Relaxed structures: Pnma Sn2S3(001) on I-42d SiO2(110)

3 cells of Sn2S3(001) on 4 of SiO2(110), with [1-10] along [1-11]; the film is strained by +3.5% and −3.4% in the plane and +0.4% along its normal. The learned potential PET-MAD placed the film on the substrate, for up to three pairs of terminations. DFT then relaxed up to 6 Å on each side of the interface, with the rest of the substrate held and the rest of the film rigid, and the same atoms of each slab alone.

The interface (88 O, 72 S, 44 Si and 48 Sn atoms), relaxed in r2SCAN+rVV10:
252
Lattice="-10.0499 0 0 -4.4754 -10.0349 0 0 0 61.44" pbc="T T F"
O -8.774 -7.956 6.951
O -3.749 -7.956 6.951
O -9.049 -2.939 6.951
O -4.024 -2.939 6.951
Si -12.62 -7.558 7.806
Si -7.595 -7.558 7.806
Si -7.87 -2.54 7.806
Si -2.845 -2.54 7.806
O -12.03 -6.091 8.085
O -7.005 -6.091 8.085
O -7.28 -1.074 8.085
O -2.255 -1.074 8.085
O -11.791 -8.547 8.773
O -6.766 -8.547 8.773
O -7.041 -3.53 8.773
O -2.016 -3.53 8.773
Si -12.271 -5.047 9.296
Si -7.246 -5.047 9.296
Si -7.521 -0.03 9.296
Si -2.496 -0.03 9.296
O -8.75 -5.293 9.828
O -3.725 -5.293 9.828
O -9.025 -0.275 9.828
O -4 -0.275 9.828
O -11.261 -5.299 10.523
O -6.236 -5.299 10.523
O -6.51 -0.281 10.523
O -1.485 -0.281 10.523
Si -9.764 -5.018 11.049
Si -4.739 -5.018 11.049
Si -10.038 0 11.049
Si -5.013 0 11.049
O -9.312 -8.507 11.537
O -4.287 -8.507 11.537
O -9.587 -3.489 11.537
O -4.562 -3.489 11.537
O -9.45 -6.001 12.288
O -4.425 -6.001 12.288
O -9.725 -0.984 12.288
O -4.7 -0.984 12.288
Si -9.638 -7.526 12.779
Si -4.613 -7.526 12.779
Si -9.913 -2.509 12.779
Si -4.888 -2.509 12.779
O -11.15 -7.797 13.27
O -6.125 -7.797 13.27
O -6.4 -2.779 13.27
O -1.375 -2.779 13.27
O -8.638 -7.797 14.016
O -3.613 -7.797 14.016
O -8.913 -2.779 14.016
O -3.888 -2.779 14.016
Si -12.15 -7.526 14.507
Si -7.125 -7.526 14.507
Si -7.4 -2.509 14.507
Si -2.375 -2.509 14.507
O -11.963 -6.001 14.997
O -6.938 -6.001 14.997
O -7.213 -0.984 14.997
O -2.188 -0.984 14.997
O -11.825 -8.51 15.743
O -6.8 -8.51 15.743
O -7.075 -3.492 15.743
O -2.05 -3.492 15.743
Si -7.263 -5.017 16.234
Si -2.238 -5.017 16.234
Si -7.537 0 16.234
Si -2.513 0 16.234
O -8.775 -5.288 16.725
O -3.75 -5.288 16.725
O -9.05 -0.271 16.725
O -4.025 -0.271 16.725
O -11.288 -5.288 17.47
O -6.263 -5.288 17.47
O -6.538 -0.271 17.47
O -1.512 -0.271 17.47
Si -9.775 -5.017 17.961
Si -4.75 -5.017 17.961
Si -5.025 0 17.961
Si 0 0 17.961
O -9.313 -8.51 18.452
O -4.288 -8.51 18.452
O -9.588 -3.492 18.452
O -4.563 -3.492 18.452
O -9.45 -6.001 19.198
O -4.425 -6.001 19.198
O -9.725 -0.984 19.198
O -4.7 -0.984 19.198
Si -9.638 -7.526 19.689
Si -4.613 -7.526 19.689
Si -9.913 -2.509 19.689
Si -4.888 -2.509 19.689
O -6.416 -2.856 20.076
O -1.403 -2.759 20.1
O -11.139 -7.77 20.225
O -6.112 -7.708 20.27
O -8.625 -7.781 20.925
O -3.6 -7.822 20.91
O -8.941 -2.827 20.929
O -3.907 -2.79 20.938
Si -7.398 -2.501 21.299
Si -2.377 -2.479 21.351
Si -12.156 -7.603 21.47
Si -7.139 -7.542 21.514
O -7.182 -0.95 21.634
O -2.19 -0.978 21.86
O -12.017 -6.098 22.064
O -7.053 -6.045 22.152
O -1.952 -3.519 22.527
O -7.052 -3.438 22.562
O -11.836 -8.616 22.673
O -6.814 -8.569 22.704
Si -7.522 -0.157 23.024
Si -2.327 -4.973 23.137
Si -7.236 -4.88 23.236
Si -2.453 -0.075 23.196
O -9.034 -0.522 23.407
O -3.826 -5.06 23.658
O -3.944 -0.336 23.731
O -8.769 -4.937 23.845
O -6.484 -0.64 24.132
Si -10.02 -4.095 24.291
O -4.825 -2.724 24.34
O -1.383 -0.433 24.321
O -11.305 -5.013 24.399
O -6.247 -4.973 24.503
O -9.969 -2.604 24.632
Si -4.781 -4.281 24.739
Si -5.03 -1.116 24.656
Si -9.914 -0.87 24.758
O -9.362 -0.441 26.118
O -4.899 -0.834 26.204
S -4.062 -4.632 26.673
S -5.179 -8.094 27.094
S -2.265 -1.532 27.323
Sn -6.156 -5.825 27.843
Sn -4.801 -2.131 27.842
Sn -7.448 -9.154 27.854
S -11.819 -7.445 28.679
S -10.367 -4.238 28.736
S -8.796 -0.932 28.735
Sn -4.006 -8.612 29.275
Sn -1.092 -1.895 29.479
Sn -2.477 -5.234 29.733
S -4.779 -6.249 30.052
S -6.223 -9.583 30.205
S -8.46 -6.936 30.232
S -6.982 -3.6 30.248
S -5.472 -0.258 30.209
S -3.243 -3.011 30.355
Sn -10.669 -8.027 30.985
Sn -9.15 -4.635 31.01
Sn -7.754 -1.289 31.01
S -12.971 -8.966 31.692
S -9.997 -2.351 31.79
S -11.407 -5.739 31.87
Sn -7.323 -7.447 32.666
Sn -5.831 -4.103 32.666
Sn -4.339 -0.757 32.666
S -9.673 -8.403 33.293
S -8.182 -5.058 33.293
S -6.69 -1.713 33.293
S -3.893 -6.728 34.323
S -2.401 -3.383 34.323
S -0.909 -0.038 34.323
Sn -13.086 -9.12 34.949
Sn -11.594 -5.775 34.949
Sn -10.102 -2.43 34.949
S -7.212 -7.381 35.837
S -5.72 -4.036 35.837
S -4.228 -0.691 35.837
Sn -6.421 -9.684 36.599
Sn -4.929 -6.34 36.599
Sn -3.438 -2.995 36.599
S -10.651 -7.987 37.303
S -9.159 -4.642 37.303
S -7.668 -1.297 37.303
S -4.213 -8.619 37.392
S -2.721 -5.274 37.392
S -1.229 -1.929 37.392
Sn -8.442 -6.922 38.091
Sn -6.95 -3.577 38.091
Sn -5.459 -0.232 38.091
S -7.652 -9.229 38.853
S -6.16 -5.884 38.853
S -4.669 -2.539 38.853
Sn -11.834 -7.489 39.742
Sn -10.342 -4.144 39.742
Sn -8.851 -0.799 39.742
S -10.97 -9.877 40.368
S -9.479 -6.532 40.368
S -7.987 -3.187 40.368
S -5.204 -8.208 41.404
S -3.712 -4.863 41.404
S -2.22 -1.518 41.404
Sn -7.556 -9.164 42.036
Sn -6.065 -5.819 42.036
Sn -4.573 -2.474 42.036
S -11.931 -7.555 42.921
S -10.439 -4.21 42.921
S -8.947 -0.865 42.921
Sn -4.167 -8.595 43.681
Sn -2.675 -5.25 43.681
Sn -1.184 -1.905 43.681
S -8.492 -6.945 44.383
S -7 -3.6 44.383
S -5.508 -0.256 44.383
S -6.373 -9.663 44.477
S -4.881 -6.318 44.477
S -3.389 -2.973 44.477
Sn -10.703 -8.012 45.175
Sn -9.212 -4.668 45.175
Sn -7.72 -1.323 45.175
S -12.983 -9.053 45.937
S -11.492 -5.707 45.937
S -10 -2.363 45.937
Sn -7.323 -7.447 46.83
Sn -5.831 -4.103 46.83
Sn -4.339 -0.757 46.83
S -9.673 -8.403 47.456
S -8.182 -5.058 47.456
S -6.69 -1.713 47.456
S -3.893 -6.728 48.486
S -2.401 -3.383 48.486
S -0.909 -0.038 48.486
Sn -13.086 -9.12 49.112
Sn -11.594 -5.775 49.112
Sn -10.102 -2.43 49.112
S -7.192 -7.359 50.011
S -5.7 -4.014 50.011
S -4.208 -0.669 50.011
Sn -6.405 -9.665 50.773
Sn -4.913 -6.32 50.773
Sn -3.422 -2.975 50.773
S -4.18 -8.613 51.524
S -10.562 -7.98 51.528
S -2.688 -5.268 51.524
S -9.07 -4.635 51.528
S -1.196 -1.923 51.524
S -7.578 -1.29 51.528
Sn -8.305 -6.928 52.32
Sn -6.813 -3.583 52.32
Sn -5.322 -0.239 52.32
S -7.533 -9.241 53.053
S -6.042 -5.896 53.053
S -4.55 -2.551 53.053
Sn -11.707 -7.468 53.842
Sn -10.215 -4.123 53.842
Sn -8.723 -0.778 53.842
S -10.894 -9.838 54.559
S -9.402 -6.493 54.559
S -7.91 -3.148 54.559

The strained slab of Pnma Sn2S3(001) alone (72 S and 48 Sn atoms), relaxed in r2SCAN+rVV10:
120
Lattice="-10.0499 0 0 -4.4754 -10.0349 0 0 0 40.96" pbc="T T F"
S -5.118 -8.212 6.803
S -3.626 -4.867 6.802
S -2.134 -1.521 6.802
Sn -7.42 -9.188 7.523
Sn -5.928 -5.844 7.522
Sn -4.436 -2.499 7.522
S -11.815 -7.618 8.316
S -10.324 -4.272 8.317
S -8.831 -0.928 8.316
Sn -4.029 -8.646 9.04
Sn -2.538 -5.301 9.04
Sn -1.046 -1.955 9.04
S -6.275 -9.692 9.842
S -8.472 -6.991 9.829
S -4.783 -6.348 9.841
S -6.979 -3.646 9.829
S -3.291 -3.003 9.842
S -5.488 -0.302 9.829
Sn -10.692 -8.043 10.598
Sn -9.2 -4.698 10.598
Sn -7.709 -1.353 10.598
S -12.976 -9.072 11.353
S -11.483 -5.727 11.352
S -9.992 -2.382 11.353
Sn -7.33 -7.487 12.258
Sn -5.839 -4.142 12.258
Sn -4.347 -0.797 12.258
S -9.681 -8.443 12.884
S -8.189 -5.098 12.884
S -6.697 -1.753 12.884
S -3.9 -6.768 13.914
S -2.409 -3.423 13.914
S -0.917 -0.078 13.914
Sn -13.093 -9.16 14.54
Sn -11.602 -5.815 14.54
Sn -10.11 -2.47 14.54
S -7.219 -7.421 15.428
S -5.728 -4.076 15.428
S -4.236 -0.731 15.428
Sn -6.429 -9.724 16.191
Sn -4.937 -6.379 16.191
Sn -3.445 -3.034 16.191
S -10.659 -8.027 16.894
S -9.167 -4.682 16.894
S -7.675 -1.337 16.894
S -4.22 -8.659 16.984
S -2.728 -5.314 16.984
S -1.237 -1.969 16.984
Sn -8.45 -6.962 17.682
Sn -6.958 -3.617 17.682
Sn -5.466 -0.272 17.682
S -7.66 -9.269 18.445
S -6.168 -5.924 18.445
S -4.676 -2.579 18.445
Sn -11.842 -7.529 19.333
Sn -10.35 -4.184 19.333
Sn -8.858 -0.839 19.333
S -10.978 -9.917 19.959
S -9.486 -6.572 19.959
S -7.994 -3.227 19.959
S -5.211 -8.248 20.995
S -3.719 -4.903 20.995
S -2.228 -1.558 20.995
Sn -7.564 -9.204 21.628
Sn -6.072 -5.859 21.628
Sn -4.58 -2.514 21.628
S -11.939 -7.595 22.512
S -10.447 -4.25 22.512
S -8.955 -0.905 22.512
Sn -4.175 -8.635 23.273
Sn -2.683 -5.29 23.273
Sn -1.191 -1.945 23.273
S -8.499 -6.985 23.974
S -7.008 -3.64 23.974
S -5.516 -0.295 23.974
S -6.381 -9.703 24.068
S -4.889 -6.357 24.068
S -3.397 -3.013 24.068
Sn -10.711 -8.052 24.766
Sn -9.219 -4.707 24.766
Sn -7.727 -1.363 24.766
S -12.991 -9.092 25.528
S -11.499 -5.747 25.528
S -10.007 -2.402 25.528
Sn -7.33 -7.487 26.421
Sn -5.839 -4.142 26.421
Sn -4.347 -0.797 26.421
S -9.681 -8.443 27.047
S -8.189 -5.098 27.047
S -6.697 -1.753 27.047
S -3.9 -6.768 28.077
S -2.409 -3.423 28.077
S -0.917 -0.078 28.077
Sn -13.093 -9.16 28.703
Sn -11.602 -5.815 28.703
Sn -10.11 -2.47 28.703
S -7.2 -7.399 29.602
S -5.708 -4.053 29.602
S -4.216 -0.709 29.602
Sn -6.413 -9.704 30.364
Sn -4.921 -6.36 30.364
Sn -3.429 -3.014 30.364
S -4.188 -8.653 31.115
S -10.569 -8.02 31.119
S -2.696 -5.308 31.115
S -9.078 -4.675 31.119
S -1.204 -1.963 31.115
S -7.586 -1.329 31.119
Sn -8.313 -6.968 31.911
Sn -6.821 -3.623 31.911
Sn -5.329 -0.279 31.911
S -7.541 -9.281 32.644
S -6.049 -5.936 32.644
S -4.557 -2.591 32.644
Sn -11.714 -7.508 33.433
Sn -10.223 -4.163 33.433
Sn -8.731 -0.818 33.433
S -10.901 -9.877 34.15
S -9.409 -6.532 34.15
S -7.918 -3.188 34.15
